Relaxed crystal structures

HfVBr6 (P-31m), relaxed in r2SCAN+rVV10:
{"group": "P-31m", "cell": {"a": 6.592, "c": 6.325}, "sites": [["Hf", "1a", 0, 0, 0], ["V", "1b", 0, 0, 0.5], ["Br", "6k", 0.3157, 0, 0.2502]]}

VBr4 (Cmmm), relaxed in r2SCAN+rVV10:
{"group": "Cmmm", "cell": {"a": 9.011, "b": 8.339, "c": 3.688}, "sites": [["V", "2a", 0, 0, 0], ["Br", "4h", 0.1949, 0, 0.5], ["Br", "4i", 0, 0.2827, 0]]}

VBr3 (P63/mcm), relaxed in r2SCAN+rVV10:
{"group": "P6_3/mcm", "cell": {"a": 6.481, "c": 6.148}, "sites": [["V", "2b", 0, 0, 0], ["Br", "6g", 0.3097, 0, 0.25]]}

VBr3 (C2/m), relaxed in r2SCAN+rVV10:
{"group": "C2/m", "cell": {"a": 6.382, "b": 11.057, "c": 6.52, "beta": 107.72}, "sites": [["V", "4g", 0, 0.1643, 0], ["Br", "4i", 0.2251, 0, 0.2373], ["Br", "8j", 0.2555, 0.3223, 0.2371]]}

VBr3 (P-31m), relaxed in r2SCAN+rVV10:
{"group": "P-31m", "cell": {"a": 6.407, "c": 6.181}, "sites": [["V", "2c", "1/3", "2/3", 0], ["Br", "6k", 0.3523, 0, 0.2351]]}
